Relaxed structures: Fm-3m YH2(111) on Fm-3m Cu(111)

9 cells of YH2(111) on 19 of Cu(111), with [1-10] along [2-53]; the film is strained by −0.1% and −0.1% in the plane and +0.2% along its normal. The learned potential PET-MAD placed the film on the substrate, for up to three pairs of terminations. DFT then relaxed up to 6 Å on each side of the interface, with the rest of the substrate held and the rest of the film rigid, and the same atoms of each slab alone.

The interface (114 Cu, 72 H and 36 Y atoms), relaxed in r2SCAN+rVV10:
222
Lattice="-1.262 -10.929 0 8.8338 -6.5574 0 0 0 35.84" pbc="T T F"
Cu 5.048 -14.577 6.585
Cu 7.572 -14.577 6.585
Cu 1.262 -12.391 6.585
Cu 3.787 -12.391 6.585
Cu 6.31 -12.391 6.585
Cu 0.001 -10.205 6.585
Cu 2.525 -10.205 6.585
Cu 5.048 -10.205 6.585
Cu 7.572 -10.205 6.585
Cu 1.263 -8.019 6.585
Cu 3.787 -8.019 6.585
Cu 6.31 -8.019 6.585
Cu 0.001 -5.834 6.585
Cu 2.525 -5.834 6.585
Cu 5.048 -5.834 6.585
Cu 7.572 -5.834 6.585
Cu 1.263 -3.648 6.585
Cu 3.787 -3.648 6.585
Cu 0.001 -1.462 6.585
Cu 7.572 -16.034 8.613
Cu 3.786 -13.849 8.613
Cu 6.31 -13.849 8.613
Cu 0 -11.663 8.613
Cu 2.524 -11.663 8.613
Cu 5.048 -11.663 8.613
Cu 7.572 -11.663 8.613
Cu 1.262 -9.477 8.613
Cu 3.786 -9.477 8.613
Cu 6.31 -9.477 8.613
Cu 0 -7.291 8.613
Cu 2.524 -7.291 8.613
Cu 5.048 -7.291 8.613
Cu 7.572 -7.291 8.613
Cu 1.262 -5.106 8.613
Cu 3.786 -5.106 8.613
Cu 6.31 -5.106 8.613
Cu 0 -2.92 8.613
Cu 2.524 -2.92 8.613
Cu 6.315 -15.298 10.645
Cu 2.529 -13.113 10.645
Cu 5.053 -13.113 10.645
Cu 7.577 -13.113 10.645
Cu -1.257 -10.927 10.645
Cu 1.267 -10.927 10.645
Cu 3.791 -10.927 10.645
Cu 6.315 -10.927 10.645
Cu 0.005 -8.741 10.645
Cu 2.529 -8.741 10.645
Cu 5.053 -8.741 10.645
Cu 7.577 -8.741 10.645
Cu 1.267 -6.555 10.645
Cu 3.791 -6.555 10.645
Cu 6.315 -6.555 10.645
Cu 0.005 -4.369 10.645
Cu 2.529 -4.369 10.645
Cu 5.053 -4.369 10.645
Cu 1.267 -2.184 10.645
Cu 5.053 -14.586 12.691
Cu 7.591 -14.585 12.688
Cu 1.27 -12.388 12.694
Cu 3.798 -12.402 12.693
Cu 6.315 -12.389 12.698
Cu 0.005 -10.207 12.701
Cu 2.537 -10.2 12.691
Cu 5.053 -10.209 12.685
Cu 7.583 -10.208 12.709
Cu 1.269 -8.008 12.684
Cu 3.793 -8.022 12.711
Cu 6.316 -8.019 12.688
Cu -0.003 -5.844 12.686
Cu 2.542 -5.831 12.688
Cu 5.061 -5.835 12.689
Cu 7.582 -5.829 12.716
Cu 1.263 -3.643 12.682
Cu 3.792 -3.65 12.707
Cu 0 -1.468 12.683
Cu 6.335 -13.874 14.691
Cu -0.031 -11.688 14.721
Cu 2.561 -11.671 14.709
Cu 5.051 -11.653 14.742
Cu 6.304 -9.491 14.714
Cu 1.276 -9.441 14.704
Cu 5.054 -7.282 14.74
Cu 7.574 -7.296 14.73
Cu 1.242 -5.115 14.672
Cu 3.817 -5.125 14.744
Cu 2.508 -2.912 14.734
Cu 7.595 -16.028 14.785
Cu 3.793 -13.875 14.752
Cu 7.576 -11.68 14.767
Cu 3.808 -9.504 14.76
Cu 0.01 -7.309 14.759
Cu 2.531 -7.288 14.75
Cu 6.3 -5.114 14.768
Cu 0.016 -2.917 14.762
Cu 1.248 -10.925 16.575
Cu 2.493 -4.423 16.641
Cu 5.118 -13.124 16.674
Cu 7.525 -8.786 16.734
Cu 7.567 -17.47 16.842
Cu 6.249 -15.314 16.799
Cu 7.573 -13.197 16.824
Cu 2.498 -13.13 16.76
Cu 6.299 -10.943 16.843
Cu 2.596 -8.786 16.797
Cu 5.064 -8.694 16.771
Cu 6.351 -6.581 16.826
Cu 1.219 -6.508 16.782
Cu 0.011 -4.34 16.816
Cu 0.088 -8.754 16.929
Cu 3.746 -6.58 16.864
Cu 3.764 -11.001 16.96
Cu 4.998 -4.355 16.953
Cu 1.267 -2.161 16.974
H 3.598 -11.319 18.722
H 4.508 -4.114 18.73
H 1.46 -1.941 18.737
H 0.568 -9.126 18.784
Y 4.438 -13.3 19.311
Y 7.797 -11.852 19.336
Y 1.46 -11.114 19.262
Y 8.193 -8.209 19.347
Y 1.908 -7.486 19.34
Y 2.336 -3.874 19.301
Y 7.323 -15.495 19.372
Y 4.864 -9.647 19.365
Y 5.274 -6.066 19.385
H 6.519 -13.54 19.793
H 6.958 -9.927 19.775
H 1.065 -5.543 19.755
H 3.982 -7.744 19.994
H 7.384 -6.274 19.97
H 2.323 -13.071 20.09
H 5.605 -11.581 20.145
H -0.555 -10.894 20.123
H 2.681 -9.489 20.121
H 6.12 -7.99 20.144
H 3.228 -5.713 20.138
H 0.271 -3.531 20.135
H 5.155 -15.243 20.156
H -0.173 -7.32 20.163
H 7.347 -15.498 21.612
H 4.425 -13.308 21.583
H 7.791 -11.856 21.588
H 1.477 -11.135 21.559
H 4.853 -9.662 21.608
H 8.2 -8.215 21.597
H 1.906 -7.474 21.593
H 5.27 -6.042 21.622
H 2.322 -3.845 21.576
Y 5.235 -15.247 22.415
Y 2.32 -13.066 22.362
Y 5.664 -11.607 22.404
Y -0.602 -10.892 22.389
Y 2.725 -9.448 22.385
Y 6.109 -7.975 22.429
Y -0.193 -7.259 22.415
Y 3.171 -5.763 22.41
Y 0.229 -3.58 22.398
H 6.525 -13.555 23.09
H 3.577 -11.371 23.096
H 6.952 -9.918 23.087
H 0.637 -9.191 23.101
H 3.999 -7.731 23.095
H 7.372 -6.268 23.096
H 1.059 -5.539 23.087
H 4.416 -4.077 23.104
H 1.483 -1.898 23.095
H 5.262 -15.252 24.606
H 2.317 -13.066 24.606
H 5.683 -11.609 24.606
H -0.627 -10.881 24.606
H 2.738 -9.424 24.606
H 6.103 -7.966 24.606
H -0.207 -7.238 24.606
H 3.159 -5.781 24.606
H 0.214 -3.595 24.606
Y 6.525 -13.553 25.351
Y 3.58 -11.367 25.351
Y 6.945 -9.91 25.351
Y 0.636 -9.181 25.351
Y 4.001 -7.724 25.351
Y 7.366 -6.267 25.351
Y 1.056 -5.538 25.351
Y 4.422 -4.081 25.351
Y 1.477 -1.895 25.351
H 7.366 -15.495 26.123
H 4.421 -13.309 26.123
H 7.787 -11.852 26.123
H 1.477 -11.124 26.123
H 4.842 -9.666 26.123
H 8.207 -8.209 26.123
H 1.897 -7.481 26.123
H 5.263 -6.023 26.123
H 2.318 -3.838 26.123
H 6.526 -13.555 27.639
H 3.581 -11.37 27.639
H 6.947 -9.912 27.639
H 0.637 -9.184 27.639
H 4.002 -7.726 27.639
H 7.367 -6.269 27.639
H 1.057 -5.541 27.639
H 4.423 -4.083 27.639
H 1.478 -1.898 27.639
Y 7.364 -15.497 28.318
Y 4.419 -13.311 28.318
Y 7.785 -11.854 28.318
Y 1.475 -11.126 28.318
Y 4.84 -9.668 28.318
Y 8.205 -8.211 28.318
Y 1.896 -7.483 28.318
Y 5.261 -6.026 28.318
Y 2.316 -3.84 28.318
H 5.264 -15.25 29.247
H 2.32 -13.064 29.247
H 5.685 -11.607 29.247
H -0.625 -10.878 29.247
H 2.74 -9.421 29.247
H 6.106 -7.964 29.247
H -0.204 -7.235 29.247
H 3.161 -5.778 29.247
H 0.216 -3.592 29.247

The strained slab of Fm-3m YH2(111) alone (72 H and 36 Y atoms), relaxed in r2SCAN+rVV10:
108
Lattice="-1.262 -10.929 0 8.8338 -6.5574 0 0 0 24" pbc="T T F"
H 6.524 -13.549 6.651
H 3.579 -11.363 6.651
H 6.945 -9.906 6.651
H 0.635 -9.177 6.651
H 4 -7.72 6.651
H 7.365 -6.263 6.651
H 1.055 -5.534 6.651
H 4.421 -4.077 6.651
H 1.476 -1.891 6.651
Y 7.364 -15.49 7.599
Y 4.42 -13.304 7.599
Y 7.785 -11.847 7.599
Y 1.475 -11.118 7.599
Y 4.841 -9.661 7.599
Y 8.206 -8.204 7.599
Y 1.896 -7.475 7.599
Y 5.261 -6.018 7.599
Y 2.317 -3.832 7.599
H 5.262 -15.249 8.219
H 2.317 -13.063 8.219
H 5.683 -11.606 8.219
H -0.627 -10.877 8.219
H 2.738 -9.42 8.219
H 6.103 -7.963 8.219
H -0.207 -7.234 8.219
H 3.159 -5.777 8.219
H 0.214 -3.591 8.219
H 7.367 -15.496 9.759
H 4.423 -13.31 9.759
H 7.788 -11.853 9.759
H 1.478 -11.124 9.759
H 4.843 -9.667 9.759
H 8.209 -8.21 9.759
H 1.899 -7.481 9.759
H 5.264 -6.024 9.759
H 2.319 -3.838 9.759
Y 5.265 -15.255 10.498
Y 2.32 -13.069 10.498
Y 5.685 -11.612 10.498
Y -0.625 -10.883 10.498
Y 2.741 -9.426 10.498
Y 6.106 -7.969 10.498
Y -0.204 -7.24 10.498
Y 3.161 -5.783 10.498
Y 0.217 -3.597 10.498
H 6.526 -13.552 11.268
H 3.581 -11.366 11.268
H 6.946 -9.909 11.268
H 0.636 -9.18 11.268
H 4.002 -7.723 11.268
H 7.367 -6.266 11.268
H 1.057 -5.537 11.268
H 4.422 -4.08 11.268
H 1.478 -1.894 11.268
H 5.268 -15.261 12.745
H 2.323 -13.075 12.745
H 5.689 -11.618 12.745
H -0.621 -10.889 12.745
H 2.744 -9.432 12.745
H 6.109 -7.975 12.745
H -0.201 -7.246 12.745
H 3.165 -5.789 12.745
H 0.22 -3.603 12.745
Y 6.531 -13.561 13.49
Y 3.586 -11.376 13.49
Y 6.951 -9.918 13.49
Y 0.641 -9.19 13.49
Y 4.007 -7.733 13.49
Y 7.372 -6.275 13.49
Y 1.062 -5.547 13.49
Y 4.427 -4.09 13.49
Y 1.483 -1.904 13.49
H 7.372 -15.504 14.263
H 4.427 -13.318 14.263
H 7.792 -11.861 14.263
H 1.483 -11.132 14.263
H 4.848 -9.675 14.263
H 8.213 -8.217 14.263
H 1.903 -7.489 14.263
H 5.269 -6.032 14.263
H 2.324 -3.846 14.263
H 6.532 -13.564 15.778
H 3.587 -11.378 15.778
H 6.952 -9.921 15.778
H 0.643 -9.192 15.778
H 4.008 -7.735 15.778
H 7.373 -6.278 15.778
H 1.063 -5.549 15.778
H 4.428 -4.092 15.778
H 1.484 -1.906 15.778
Y 7.37 -15.505 16.458
Y 4.425 -13.32 16.458
Y 7.791 -11.863 16.458
Y 1.481 -11.134 16.458
Y 4.846 -9.677 16.458
Y 8.211 -8.22 16.458
Y 1.901 -7.491 16.458
Y 5.267 -6.034 16.458
Y 2.322 -3.848 16.458
H 5.27 -15.258 17.387
H 2.326 -13.072 17.387
H 5.691 -11.615 17.387
H -0.619 -10.886 17.387
H 2.746 -9.429 17.387
H 6.111 -7.972 17.387
H -0.198 -7.243 17.387
H 3.167 -5.786 17.387
H 0.222 -3.6 17.387
